Relaxed crystal structures

CdP2 (P43212), relaxed in r2SCAN+rVV10:
{"group": "P4_32_12", "cell": {"a": 5.291, "c": 19.786}, "sites": [["Cd", "8b", 0.1248, 0.3485, 0.2019], ["P", "8b", 0.0213, 0.0216, 0.626], ["P", "8b", 0.1928, 0.7162, 0.4349]]}

Mg2CdSeS2 (P3m1), relaxed in r2SCAN+rVV10:
{"group": "P3m1", "cell": {"a": 3.787, "c": 9.307}, "sites": [["Cd", "1a", 0, 0, 0], ["Se", "1b", "1/3", "2/3", 0.1835], ["Mg", "1c", "2/3", "1/3", 0.3548], ["S", "1a", 0, 0, 0.5113], ["Mg", "1b", "1/3", "2/3", 0.6715], ["S", "1c", "2/3", "1/3", 0.8261]]}

Mg2CdS3 (P-3m1), relaxed in r2SCAN+rVV10:
{"group": "P-3m1", "cell": {"a": 3.729, "c": 9.154}, "sites": [["Cd", "1a", 0, 0, 0], ["S", "2d", "1/3", "2/3", 0.1773], ["Mg", "2d", "1/3", "2/3", 0.6623], ["S", "1b", 0, 0, 0.5]]}

Mg2CdS3 (P-3m1), relaxed in r2SCANh:
{"group": "P-3m1", "cell": {"a": 3.738, "c": 9.165}, "sites": [["Cd", "1a", 0, 0, 0], ["S", "2d", "1/3", "2/3", 0.1774], ["Mg", "2d", "1/3", "2/3", 0.6622], ["S", "1b", 0, 0, 0.5]]}

Cd4ZnSe5 (R3m), relaxed in r2SCAN+rVV10:
{"group": "R3m", "cell": {"a": 4.24, "c": 52.336}, "sites": [["Cd", "3a", 0, 0, 0], ["Cd", "3a", 0, 0, 0.1965], ["Cd", "3a", 0, 0, 0.4018], ["Cd", "3a", 0, 0, 0.5983], ["Zn", "3a", 0, 0, 0.7986], ["Se", "3a", 0, 0, 0.0503], ["Se", "3a", 0, 0, 0.2468], ["Se", "3a", 0, 0, 0.4523], ["Se", "3a", 0, 0, 0.6485], ["Se", "3a", 0, 0, 0.8452]]}

Cd4ZnSe5 (I-4), relaxed in r2SCAN+rVV10:
{"group": "I-4", "cell": {"a": 9.487, "c": 6.014}, "sites": [["Zn", "2a", 0, 0, 0], ["Cd", "8g", 0.3988, 0.2046, -0.0004], ["Se", "8g", 0.1904, 0.093, 0.2329], ["Se", "2c", 0, 0.5, 0.25]]}
